Relaxed structures: amorphous Si54H46 at 1.848 g/cm³

A learned potential made each cell by melting and quenching, and DFT then relaxed it at 0 K.

A cell of the glass, at a fixed density (H68Si80), relaxed in r2SCAN+rVV10:
148
Lattice="12.766 0 0 0 12.766 0 0 0 12.766" pbc="T T T"
Si 8.432 10.208 0.046
Si 1.208 12.216 0.031
Si 5.275 5.131 0.165
H 2.745 8.043 0.241
Si 1.396 5.341 0.31
Si 4.821 11.922 0.266
H 4.985 6.554 0.423
Si 8.085 2.89 0.869
H 1.766 6.51 1.146
Si 10.113 11.625 1.11
H 6.085 7.952 1.16
Si 6.581 10.882 1.324
H 0.573 11.936 1.344
Si 6.089 1.841 1.387
H 11.003 2.743 1.538
Si 2.045 3.326 1.462
H 5.041 4.473 1.486
H 4.177 12.493 1.507
Si 11.694 10.001 1.721
H 7.968 5.733 1.826
Si 9.03 6.773 1.904
H 4.044 9.06 1.859
Si 11.193 5.956 2.002
H 11.948 7.242 2.075
Si 5.511 8.985 2.067
H 2.099 10.421 2.129
H 3.64 6.658 2.266
H 10.775 8.985 2.316
Si 9.789 2.499 2.363
H 1.276 8.227 2.409
Si 4.119 2.65 2.458
Si 7.026 0.022 2.655
H 12.481 1.736 2.77
Si 1.007 9.647 2.761
Si 9.397 0.232 2.909
H 8.673 7.679 3.022
H 3.586 1.389 3.09
Si 0.606 2.855 3.208
H 1.458 12.393 3.31
H 9.841 3.352 3.583
H 4.131 10.628 3.586
H 7.373 4.941 3.711
Si 3.357 6.213 3.651
Si 12.269 4.812 3.757
H 6.414 6.898 4.05
H 11.743 11.356 4.082
Si 4.36 4.171 4.234
Si 6.181 8.351 4.17
H 9.351 9.338 4.226
H 1.089 9.802 4.238
H 7.683 10.986 4.222
Si 1.202 6.244 4.518
H 3.915 7.241 4.574
H 0.698 7.632 4.65
Si 5.912 0.188 4.703
Si 1.998 12.567 4.69
Si 8.002 9.633 4.771
Si 4.084 11.528 4.771
Si 10.836 12.334 4.756
H 5.45 1.596 4.884
Si 6.582 4.511 4.9
H 11.324 4.605 4.89
H 8.259 1.716 5.067
H 9.301 5.894 5.092
Si 1.456 2.01 5.169
H 11.337 7.207 5.162
H 5.239 8.643 5.281
H 1.098 11.779 5.587
Si 12.065 1.313 5.827
H 11.094 2.449 5.781
H 6.812 12.657 5.844
Si 7.839 2.85 5.934
Si 10.144 6.777 5.939
H 4.21 10.661 5.973
Si 3 3.565 6.062
H 7.307 7.418 6.197
H 9.395 8.024 6.224
H 9.074 3.531 6.415
Si 1.889 5.575 6.641
Si 6.893 6.064 6.627
H 12.644 9.258 6.784
Si 10.141 11.298 6.782
H 12.308 3.721 6.924
H 2.082 10.23 6.894
H 3.406 8.345 7.009
Si 8.167 10.185 6.997
H 7.08 2.335 7.103
H 7.109 11.18 7.336
H 8.041 5.543 7.434
H 9.057 1.37 7.534
H 4.709 1.338 7.567
Si 0.015 4.856 7.763
Si 11.779 9.895 7.825
H 3.178 12.192 7.798
Si 4.06 2.645 7.888
Si 3.22 7.13 7.853
Si 10.795 6.037 8.05
Si 12.086 0.791 8.085
Si 2.351 11 8.128
Si 9.865 0.336 8.233
Si 5.333 6.255 8.284
H 12.511 2.1 8.629
H 5.66 9.632 8.59
H 7.692 7.864 8.9
Si 8.694 8.975 8.92
Si 0.239 11.551 8.944
H 1.698 0.89 8.992
H 6.505 0.918 9.024
H 3.128 10.101 9.016
H 5.391 11.963 9.077
Si 5.349 4.123 9.181
Si 10.85 8.107 9.164
Si 2.305 2.192 9.35
Si 5.826 10.666 9.647
Si 9.537 4.843 9.721
H 0.913 8.182 9.746
Si 0.727 3.977 9.756
Si 2.28 7.603 9.967
Si 7.476 3.591 10.066
Si 6.301 7.079 10.229
Si 7.123 1.311 10.322
Si 8.995 12.698 10.332
H 12.549 1.284 10.41
Si 8.03 10.594 10.5
H 6.287 8.523 10.561
H 3.003 11.699 10.635
H 4.89 10.342 10.737
Si 2.115 5.469 10.874
Si 11.401 3.959 10.982
Si 4.068 4.3 11.147
H 5.234 6.546 11.128
Si 8.326 6.346 11.151
Si 12.435 11.422 11.218
Si 3.374 2.107 11.372
Si 11.188 7.675 11.534
Si 12.057 1.868 11.697
Si 3.261 8.73 11.8
Si 10.684 0.003 11.949
H 4.722 8.53 11.882
Si 5.424 1.122 11.988
Si 3.009 11.033 11.973
Si 7.404 4.562 12.223
Si 12.425 9.394 12.353
H 1.065 8.954 12.509
Si 11.876 5.588 12.562
Si 1.464 1.744 12.67
H 8.546 1.792 12.701
Si 9.127 7.953 12.657

A cell of the glass, at a fixed density (H68Si80), relaxed in r2SCAN+rVV10:
148
Lattice="12.766 0 0 0 12.766 0 0 0 12.766" pbc="T T T"
Si 0.246 1.354 0.225
H 10.938 7.335 0.232
H 8.001 10.081 0.318
Si 1.673 11.886 0.291
Si 5.397 11.828 0.57
Si 9.015 2.833 0.677
H 8.63 7.62 0.739
Si 0.169 5.012 0.837
H 6.496 6.506 0.83
H 5.121 8.664 0.784
H 6.802 12.269 0.833
Si 7.967 6.315 0.913
H 7.631 2.412 1.046
H 2.887 9.187 1.228
H 12.3 10.704 1.337
Si 3.539 2.432 1.402
Si 4.279 4.633 1.384
Si 10.268 0.074 1.643
H 2.057 7.374 1.562
Si 12.433 12.164 1.69
H 4.666 1.596 1.891
Si 12.689 2.94 1.905
H 3.09 5.381 1.861
Si 2.406 10.391 1.962
H 4.632 7 2.103
H 12.551 7.853 2.09
Si 7.716 9.986 2.093
Si 0.841 6.806 2.183
H 8.304 8.654 2.312
Si 10.501 2.258 2.401
H 5.298 4.611 2.476
H 10.367 8.447 2.466
Si 4.332 11.523 2.601
H 7.976 3.882 2.868
H 6.485 2.486 2.953
Si 8.335 5.321 2.977
Si 1.97 2.805 3.13
Si 9.137 11.467 3.115
Si 5.722 9.789 3.166
H 11.565 4.966 3.442
Si 5.113 7.573 3.391
Si 0.56 12.384 3.788
Si 10.368 8.049 3.898
Si 1.081 10.169 3.886
H 10.203 10.778 3.919
Si 10.391 5.714 3.992
Si 6.394 1.577 4.118
Si 4.486 0.28 4.343
Si 6.877 6.379 4.413
Si 1.508 6.488 4.369
Si 8.291 0.308 4.529
Si 2.278 1.02 4.495
Si 10.124 1.746 4.635
Si 2.191 4.348 4.917
Si 3.363 7.765 4.884
Si 12.092 9.136 5.042
Si 8.327 8.111 5.069
Si 6.881 9.891 5.094
Si 11.898 0.368 5.443
H 9.973 2.99 5.418
H 10.205 5.284 5.4
H 3.836 10.825 5.367
Si 2.698 9.891 5.49
H 4.876 12.334 5.593
H 1.045 3.826 5.737
Si 6.201 4.888 6.095
Si 0.139 7.216 6.084
Si 6.713 2.641 6.156
Si 7.78 11.637 6.259
H 11.829 6.256 6.443
Si 11.626 11.008 6.43
Si 1.092 1.204 6.497
H 5.784 9.066 6.505
H 8.119 2.431 6.615
Si 3.945 4.652 6.553
H 10.854 4.121 7.034
Si 3.677 6.895 6.985
H 1.679 12.723 7.113
Si 9.055 8.265 7.242
Si 9.538 10.515 7.21
H 4.103 1.116 7.29
H 10.398 1.736 7.403
H 8.887 5.194 7.362
H 10.261 7.458 7.569
Si 2.058 9.832 7.736
Si 5.479 1.438 7.759
Si 1.61 7.552 7.827
Si 5.326 8.313 7.811
Si 7.526 5.401 7.94
Si 10.967 2.987 7.983
Si 6.975 12.541 8.209
Si 0.46 2.485 8.35
Si 0.224 11.082 8.382
Si 7.353 7.592 8.649
H 8.126 0.624 8.657
H 4.671 11.277 8.66
Si 4.068 9.935 8.848
Si 4.037 4.257 8.873
H 7.376 4.393 9.01
H 10.134 3.287 9.169
H 10.378 12.617 9.199
H 4.517 5.626 9.262
H 10.662 6.183 9.261
Si 9.875 11.212 9.348
H 6.681 11.589 9.318
H 3.076 1.793 9.37
H 11.486 8.484 9.389
Si 0.413 0.396 9.52
Si 1.819 4.099 9.523
Si 5.442 2.613 9.735
Si 1.139 6.356 9.734
Si 11.689 9.875 9.879
H 6.833 2.964 10.105
H 3.596 12.351 10.071
Si 2.617 0.682 10.24
H 11.805 4.316 10.217
Si 11.716 5.808 10.241
H 8.65 11.092 10.221
H 11.024 2.194 10.757
Si 7.991 7.909 10.843
H 4.879 1.901 10.914
H 1.72 3.568 10.918
H 8.699 4.656 10.921
H 9.448 7.578 10.862
Si 3.514 9.475 11.037
Si 11.616 0.902 11.197
H 3.76 4.761 11.297
H 12.154 9.833 11.291
H 2.603 10.607 11.414
H 7.311 6.765 11.499
Si 2.115 7.615 11.472
H 6.148 4.591 11.649
Si 7.419 10.026 11.558
H 5.053 6.759 11.74
H 8.545 12.739 11.663
H 0.84 11.412 11.916
Si 4.916 5.317 12.049
H 10.152 10.949 12.115
H 0.946 8.206 12.197
Si 9.893 12.413 12.184
H 9.396 1.941 12.317
H 4.839 0.045 12.363
Si 9.084 4.85 12.351
Si 2.481 1.221 12.477
Si 11.131 5.96 12.458
H 2.805 6.749 12.457
Si 5.335 9.655 12.455
H 1.289 4.793 12.635

A cell of the glass, at a fixed density (H68Si80), relaxed in r2SCAN+rVV10:
148
Lattice="12.766 0 0 0 12.766 0 0 0 12.766" pbc="T T T"
Si 8.162 7.617 0.118
Si 5.682 5.281 0.159
H 12.696 8.988 0.181
H 12.613 12.172 0.246
Si 1.929 3.448 0.511
H 4.9 6.488 0.526
Si 8.577 2.082 0.716
Si 4.662 1.284 0.807
Si 12.56 2.737 0.797
H 10.722 10.194 0.789
Si 6.668 9.099 1.09
H 10.813 12.597 1.083
H 6.504 4.866 1.317
Si 11.884 9.451 1.34
H 12.754 1.445 1.517
H 8.207 3.284 1.503
Si 2.518 10.548 1.465
H 8.908 5.073 1.616
H 11.468 5.534 1.614
Si 4.388 11.891 1.587
Si 2.185 6.8 1.812
H 1.238 7.945 1.846
Si 9.916 0.63 1.937
H 5.73 8.251 1.887
Si 8.668 6.466 2.048
H 3.556 7.324 2.046
H 11.431 8.261 2.101
Si 11.484 4.189 2.257
H 3.164 9.514 2.334
H 0.111 12.318 2.392
H 10.115 3.749 2.603
H 9.441 9.561 2.573
Si 0.518 10.896 2.552
H 7.054 0.319 2.708
Si 2.64 3.351 2.713
H 5.786 3.651 2.72
Si 4.793 2.558 2.754
H 9.854 6.956 2.795
Si 8.04 10.008 2.806
H 10.738 1.38 2.928
H 5.564 6.332 3.13
Si 8.267 12.329 3.123
H 1.749 2.299 3.26
H 7.924 3.541 3.641
Si 1.904 5.332 3.61
Si 6.952 6.522 3.631
H 2.377 0.788 3.873
H 5.104 1.688 3.92
Si 4.755 11.591 3.856
H 4.131 8.417 4.044
Si 12.595 4.449 4.3
H 11.696 11.862 4.291
H 5.916 12.366 4.341
Si 7.178 8.683 4.53
H 0.331 1.292 4.648
Si 7.839 4.64 4.64
H 2.84 5.845 4.655
H 10.529 6.789 4.678
Si 4.985 9.431 4.717
Si 1.418 10.697 4.701
H 11.208 8.86 4.759
H 2.322 9.525 4.792
Si 2.848 12.539 4.838
H 9.217 5.111 4.901
H 0.7 8.14 4.928
Si 9.048 0.165 5.238
Si 12.583 2.423 5.471
H 5.049 3.569 5.611
Si 11.409 6.004 5.579
Si 10.944 11.696 5.564
H 9.626 3.318 5.666
H 0.403 10.539 5.765
H 7.305 4.055 5.89
Si 10.285 2.029 5.981
Si 10.711 9.456 6.031
H 5.14 6.965 6.097
H 4.565 9.514 6.135
H 5.237 1.012 6.171
Si 0.402 7.405 6.188
H 6.322 11.728 6.186
Si 8.52 8.773 6.407
H 1.739 4.658 6.535
H 11.737 12.374 6.633
Si 3.935 0.583 6.76
Si 7.576 12.21 6.821
H 7.465 5.988 6.946
Si 2.086 6.051 6.946
Si 4.886 3.933 7.052
Si 4.385 6.209 7.14
H 1.68 11.139 7.531
H 4.153 12.062 7.467
H 0.853 0.729 7.591
Si 0.957 2.223 7.558
Si 10.363 5.613 7.636
H 2.824 8.988 7.614
Si 8.347 6.899 7.744
Si 12.196 8.824 7.764
Si 3.257 2.507 7.982
Si 7.966 10.303 7.998
H 4.895 10.019 8.21
Si 10.335 1.992 8.334
Si 6.784 3.273 8.335
Si 7.102 1 8.385
Si 9.029 3.922 8.47
H 6.663 10.035 8.642
Si 0.723 10.635 8.56
Si 3.744 9.268 8.763
H 10.671 11.098 8.784
H 12.595 11.789 8.837
Si 1.424 6.183 9.146
Si 12.288 2.896 9.281
Si 12.081 5.222 9.256
Si 4.611 7.114 9.288
H 1.816 0.669 9.478
H 1.285 7.631 9.529
Si 9.695 10.227 9.507
H 4.151 12.656 9.502
Si 6.929 7.302 9.641
Si 11.088 8.382 9.834
Si 5.503 0.356 9.863
Si 8.947 0.947 9.859
Si 3.711 3.188 10.242
H 7.212 8.657 10.204
Si 2.385 10.507 10.238
Si 5.915 2.609 10.48
Si 3.209 5.527 10.487
Si 9.113 4.698 10.704
Si 1.956 0.013 10.806
H 12.083 9.007 10.773
Si 10.829 6.268 10.865
H 11.706 11.582 10.886
Si 8.873 11.692 11.06
Si 11.828 2.059 11.446
Si 9.561 2.553 11.474
Si 7.334 5.944 11.455
Si 6.616 11.92 11.475
Si 12.536 12.592 11.591
Si 2.991 1.812 11.997
H 0.636 6.028 12.069
H 3.122 8.079 12.165
Si 3.094 9.574 12.209
H 11.303 6.443 12.268
H 9.299 8.378 12.282
Si 6.652 1.325 12.414
H 9.568 11.799 12.372
Si 2.006 5.654 12.529
H 4.734 4.167 12.662
Si 5.273 10.495 12.696

A cell of the glass, at a fixed density (H68Si79), relaxed in r2SCAN+rVV10:
147
Lattice="12.7142 0 0 0 12.7142 0 0 0 12.7142" pbc="T T T"
Si 8.374 0.027 0.028
Si 6.95 10.9 -0.001
Si 4.332 2.617 0.146
Si 4.897 7.804 0.094
Si 7.832 3.595 0.233
Si 10.258 6.854 0.295
H 9.773 12.393 0.429
H 11.235 3.079 0.464
Si 3.076 10.798 0.52
H 12.693 12.51 0.471
Si 8.016 7.297 0.598
Si 3.086 4.515 0.793
H 5.203 8.964 0.961
H 1.277 1.992 1.2
H 3.248 9.5 1.217
H 0.655 9.801 1.397
Si 7.613 1.71 1.498
Si 7.106 5.361 1.499
Si 4.807 5.93 1.481
Si 0.825 8.334 1.559
H 10.569 10.433 1.585
Si 7.591 9.366 1.653
Si 10.949 3.572 1.825
H 9.575 4.112 1.984
Si 5.36 1.635 2.076
Si 11.582 7.268 2.167
Si 2.734 12.055 2.413
Si 1.514 1.275 2.494
H 1.918 8.024 2.517
H 11.752 11.904 2.49
Si 9.568 10.079 2.631
H 8.482 1.9 2.684
Si 12.289 5.174 2.735
Si 1.85 4.78 2.77
H 6.624 9.227 2.768
H 5.617 11.151 3.103
H 9.669 0.354 3.177
H 1.874 11.125 3.198
Si 12.345 0.239 3.344
H 7.479 12.217 3.324
Si 4.82 12.387 3.331
H 2.427 5.974 3.457
H 0.243 9.685 3.508
Si 11.385 2.239 3.637
Si 5.124 6.613 3.734
H 5.29 8.092 3.685
Si 7.224 5.59 3.767
Si 10.344 8.253 3.803
Si 8.877 11.967 3.77
H 3.497 9.597 3.896
Si 4.604 2.678 4.037
Si 2.293 2.899 4.008
H 11.839 5.002 4.146
H 12.642 2.868 4.171
H 5.183 3.976 4.435
Si 8.437 7.29 4.647
H 7.537 8.482 4.573
H 9.133 4.112 4.736
H 7.2 4.4 4.65
H 7.576 2.073 4.757
Si 0.581 9.892 4.943
Si 2.789 9.218 5.142
H 0.831 6.113 5.199
H 6.1 10.242 5.237
Si 10.099 3.128 5.277
H 2.86 7.747 5.277
Si 0.544 12.153 5.293
H 1.98 12.574 5.277
Si 4.969 0.832 5.439
Si 11.494 8.664 5.735
Si 7.22 1.342 6.027
Si 4.692 6.128 5.961
H 11.315 5.717 6.077
Si 8.88 12.36 6.053
H 9.436 2.161 6.168
Si 12.606 6.73 6.17
H 5.307 4.819 6.256
H 3.44 9.896 6.297
H 10.231 0.188 6.381
Si 1.968 3.054 6.357
H 3.283 6 6.424
Si 6.242 9.94 6.695
H 1.751 1.661 6.835
H 3.326 3.446 6.829
Si 8.36 6.953 6.936
Si 11.066 4.351 6.958
Si 6.086 7.657 7.173
Si 8.413 10.499 7.311
H 6.041 3.788 7.432
Si 9.882 8.701 7.398
Si 3.921 0.215 7.49
H 3.259 7.827 7.49
Si 12.602 12.413 7.467
H 12.209 1.105 7.727
Si 7.3 3.05 7.713
Si 8.926 4.859 7.824
Si 0.502 4.129 7.896
H 11.533 11.482 7.928
Si 5.749 11.714 8.123
H 9.904 2.073 8.215
Si 0.656 6.438 8.318
Si 1.951 12.009 8.475
H 5.661 7.611 8.605
H 10.568 8.661 8.711
H 3.255 4.871 8.845
Si 2.58 7.717 8.799
H 6.402 5.364 9.032
H 0.474 3.207 9.074
Si 4.477 1.644 9.247
H 3.927 3.035 9.17
H 12.185 6.748 9.159
Si 2.622 9.948 9.503
Si 8.477 10.983 9.579
H 11.482 1.204 9.72
Si 10.12 1.775 9.665
Si 6.706 2.017 9.725
Si 9.41 5.63 9.949
Si 3.497 5.883 9.923
Si 4.87 10.572 9.912
H 9.192 7.101 9.966
H 9.814 10.558 10.132
H 11.227 8.406 10.202
H 10.828 5.354 10.299
Si 8.329 0.477 10.426
H 10.156 3.087 10.367
Si 5.786 5.581 10.376
Si 1.638 0.204 10.656
Si 6.881 9.661 10.686
H 8.519 5.054 10.972
H 0.96 4.363 11.199
H 11.399 12.096 11.204
H 1.853 8.357 11.333
Si 3.727 0.954 11.361
Si 6.718 7.464 11.41
Si 1.647 10.715 11.441
Si 6.103 3.509 11.463
Si 11.507 8.182 11.634
H 0.239 10.304 11.634
Si 1.958 5.381 11.657
Si 12.354 0.327 11.833
H 11.7 1.644 12.025
H 3.663 8.084 12.03
Si 4.819 11.676 11.989
Si 0.966 7.461 12.124
H 9.179 3.657 12.341
H 11.335 9.482 12.346
H 10.439 5.411 12.692

A cell of the glass, at a fixed density (H68Si80), relaxed in r2SCAN+rVV10:
148
Lattice="12.766 0 0 0 12.766 0 0 0 12.766" pbc="T T T"
Si 7.265 4.996 0.186
H 2.567 5.683 0.178
H 12.515 10.313 0.247
H 2.721 1.389 0.312
H 7.239 1.788 0.309
H 3.767 8.854 0.359
Si 10.257 12.719 0.491
H 7.767 10.946 0.592
Si 3.6 11.201 0.649
H 9.745 6.227 0.709
H 8.826 8.522 0.678
Si 12.376 11.713 0.715
H 11.032 9.239 0.796
H 10.377 3.615 0.88
Si 4.514 7.727 0.976
H 2.492 10.351 1.141
H 6.91 9.72 1.244
H 4.928 10.775 1.159
Si 10.68 2.22 1.348
Si 3.209 0.54 1.433
Si 0.869 7.796 1.441
Si 8.329 11.942 1.525
Si 7.109 1.118 1.637
Si 4.163 3.619 1.933
Si 1.778 3.73 1.958
Si 11.499 8.48 1.974
H 1.731 8.868 2.012
Si 9.993 6.793 2.069
Si 6.337 8.691 2.119
H 11.827 2.214 2.292
H 2.119 0.578 2.454
Si 4.996 1.545 2.485
Si 7.115 5.371 2.457
H 11.698 4.312 2.739
Si 1.492 5.954 2.699
Si 8.851 1.981 2.856
Si 3.562 6.944 2.934
Si 0.074 11.688 2.972
Si 8.005 7.385 3.062
H 1.407 11.117 3.264
Si 10.623 5.07 3.429
Si 5.01 5.187 3.38
H 3.071 11.017 3.385
Si 8.568 4.05 3.616
Si 11.229 10.11 3.591
Si 9.255 11.343 3.585
H 3.447 8.061 3.924
Si 0.992 2.731 3.954
Si 12.364 0.811 4.199
Si 5.744 9.68 4.166
H 0.478 8.249 4.286
Si 9.998 0.683 4.357
Si 4.08 11.329 4.429
Si 4.458 0.869 4.607
H 0.238 3.85 4.579
Si 0.634 6.816 4.693
H 11.383 9.64 4.993
Si 7.706 10.537 5.079
Si 2.895 2.527 5.311
Si 4.468 4.281 5.439
Si 11.376 5.929 5.406
Si 7.788 6.924 5.353
Si 8.015 4.596 5.749
H 9.539 0.971 5.752
Si 5.7 7.934 5.779
H 8.396 9.462 5.843
H 0.68 9.991 5.786
Si 5.929 1.145 6.346
H 12.515 2.916 6.316
H 11.77 4.837 6.338
H 3.46 9.215 6.308
Si 12.553 12.751 6.354
H 9.263 4.407 6.535
Si 4.135 6.299 6.536
Si 9.795 7.243 6.52
Si 3.391 10.686 6.515
Si 6.277 3.41 6.639
Si 1.912 6.978 6.617
H 10.281 8.643 6.631
H 11.231 12.117 6.662
Si 1.133 10.964 6.827
Si 7.011 11.935 6.779
H 1.891 8.441 6.855
H 4.916 1.081 7.443
Si 0.044 1.986 7.456
H 11.879 7.304 7.505
Si 2.307 2.546 7.598
H 10.27 3.662 7.684
Si 5.233 10.875 7.898
Si 5.936 8.674 7.982
H 6.107 3.694 8.092
H 9.731 11.48 8.118
H 3.129 1.465 8.198
Si 0.276 6.733 8.234
H 11.819 9.342 8.239
H 9.03 1.035 8.312
H 8.956 9.555 8.314
H 8.049 5.443 8.446
Si 8.588 12.377 8.4
Si 9.049 6.527 8.619
Si 11.246 3.148 8.681
Si 4.962 6.663 8.685
Si 0.068 10.292 8.758
Si 8.015 8.592 8.951
H 1.675 0.007 9.073
H 6.087 5.764 9.064
H 11.103 0.207 9.161
H 0.537 7.705 9.311
H 4.811 0.697 9.394
Si 2.174 4.129 9.359
Si 12.708 4.805 9.375
H 10.024 6.05 9.63
H 10.903 8.15 9.729
H 0.985 9.647 9.726
Si 5.222 12.105 9.832
H 5.551 2.73 9.895
H 2.245 7.257 10.043
Si 11.578 11.821 9.967
Si 3.247 6.164 10.098
H 10.39 11.062 10.447
Si 7.448 11.935 10.399
Si 2.026 0.291 10.498
H 2.997 10.043 10.527
Si 10.27 2.901 10.735
H 12.314 5.272 10.728
H 9.07 2.027 10.845
Si 7.512 9.664 10.927
Si 2.53 2.525 11.018
H 9.885 4.287 11.112
Si 3.477 11.329 11.112
Si 4.833 2.471 11.171
Si 11.108 8.165 11.193
H 12.32 8.982 11.441
H 7.788 0.046 11.548
H 6.209 9.217 11.513
Si 0.047 0.121 11.584
H 11.324 6.793 11.712
H 9.951 0.126 11.817
H 5.308 1.19 11.774
Si 12.018 2.218 12.09
H 7.463 6.226 12.124
Si 9.336 9.229 12.246
Si 3.896 5.978 12.305
Si 1.029 3.644 12.504
H 9.904 10.559 12.619
H 8.35 4.028 12.674
Si 5.169 4.124 12.671
H 1.112 7.737 12.739

A cell of the glass, at a fixed density (H68Si80), relaxed in r2SCAN+rVV10:
148
Lattice="12.766 0 0 0 12.766 0 0 0 12.766" pbc="T T T"
Si 12.544 0.677 0.025
Si 11.3 2.609 0.061
H 8.22 0.16 0.247
H 1.982 9.556 0.195
H 2.81 3.635 0.314
Si 12.5 4.573 0.289
H 8.899 7.2 0.324
Si 3.83 2.526 0.396
H 2.868 6.251 0.53
Si 5.058 10.796 0.471
H 11.379 5.5 0.627
Si 7.495 7.6 0.612
Si 3.979 7.219 0.762
H 0.228 10.442 0.797
Si 5.47 4.215 0.91
H 10.126 11.602 0.871
H 7.006 3.596 1.13
H 9.426 9.457 1.375
Si 8.16 0.656 1.642
H 1.384 7.914 1.625
H 6.859 1.401 1.732
H 10.924 7.157 1.691
Si 9.783 2.348 1.868
H 8.368 5.385 2.009
Si 0.891 0.567 2.104
H 7.302 7.657 2.091
Si 0.346 11.072 2.143
H 1.465 6.075 2.202
Si 8.124 3.942 2.286
Si 0.992 4.666 2.253
Si 3.092 1.487 2.417
H 3.304 10.981 2.655
Si 5.648 11.109 2.726
Si 9.357 9.905 2.791
Si 1.861 7.993 3.039
Si 4.84 4.844 3.098
Si 11.02 6.831 3.137
Si 4.16 7.189 3.091
Si 7.899 11.662 3.118
Si 2.142 10.26 3.243
Si 2.813 3.675 3.317
H 8.704 8.811 3.553
Si 11.994 4.811 3.715
H 9.658 6.93 3.71
Si 11.488 10.382 3.653
Si 4.538 0.19 3.788
Si 10.983 2.751 3.819
Si 5.196 9.158 4.011
Si 6.677 3.645 4.12
Si 12.733 1.209 4.152
Si 12.549 8.268 4.182
H 3.915 9.647 4.609
H 7.763 6.565 4.726
Si 6.199 1.442 4.867
H 10.133 9.298 5.181
Si 11.542 12.206 5.172
H 7.27 4.358 5.289
Si 7.707 12.422 5.336
Si 2.158 4.268 5.467
Si 2.012 10.607 5.53
H 9.931 5.553 5.573
Si 1.291 2.152 5.918
Si 0.019 5.156 5.891
Si 3.715 12.125 5.87
Si 10.122 2.679 5.952
Si 7.884 7.368 5.981
H 2.312 9.237 6.032
H 3.729 7.078 6.071
Si 6.222 8.971 6.099
Si 9.687 0.449 6.21
Si 12.215 7.44 6.323
Si 9.977 8.362 6.341
H 3.307 4.572 6.369
H 4.956 11.486 6.411
Si 9.55 4.774 6.796
Si 0.228 11.424 6.77
Si 5.298 2.116 6.898
Si 12.19 3.087 6.983
H 5.421 3.601 7.018
Si 3.136 1.257 7.105
Si 4.396 7.883 7.147
Si 7.151 10.877 7.132
H 12.436 10.321 7.591
H 9.761 0.228 7.673
H 10.355 11.051 7.661
H 0.707 12.485 7.705
Si 7.801 5.955 7.8
Si 9.32 10.015 7.844
H 6.517 5.271 8.077
H 4.966 6.89 8.098
H 2.494 10.382 8.191
H 7.864 0.934 8.292
Si 0.6 7.897 8.303
H 8.769 2.944 8.402
Si 2.724 8.932 8.448
H 1.104 4.781 8.584
Si 6.438 1.05 8.7
H 4.371 11.482 8.722
H 3.431 5.318 8.799
Si 10.699 5.375 8.765
H 12.428 8.75 9.077
Si 11.759 2.442 9.207
H 5.491 4.118 9.249
Si 0.209 5.786 9.224
Si 5.775 11.566 9.226
H 11.994 0.976 9.318
Si 2.99 2.121 9.304
H 6.825 8.334 9.364
H 10.293 12.294 9.434
Si 9.677 3.374 9.506
Si 4.048 4.19 9.539
H 1.553 2.414 9.566
Si 9.095 6.81 9.594
H 6.424 2.005 9.855
Si 9.674 9.054 9.942
H 1.077 12.486 10.034
H 12.597 3.125 10.23
Si 6.09 9.377 10.156
Si 3.859 8.641 10.444
H 3.88 7.148 10.509
H 8.258 11.709 10.548
H 9.09 1.167 10.704
Si 9.499 12.517 10.664
H 7.015 4.265 10.81
H 8.561 6.324 10.897
H 8.574 9.434 10.865
H 3.956 4.46 10.999
H 0.035 9.655 10.973
H 5.858 6.153 11.064
Si 3.555 1.088 11.334
Si 8.273 3.671 11.325
H 2.261 5.372 11.387
Si 0.848 5.802 11.44
Si 1.529 12.714 11.439
Si 11.406 9.632 11.486
Si 5.298 12.361 11.506
H 10.447 2.685 11.616
H 6.441 0.466 11.912
H 7.915 2.418 12.041
H 0.81 7.188 11.995
H 1.737 11.365 12.031
H 8.865 4.598 12.33
Si 6.876 9.62 12.362
Si 10.895 11.77 12.372
Si 5.842 6.208 12.545
H 8 10.59 12.503
H 11.333 8.609 12.572
Si 3.398 9.278 12.633
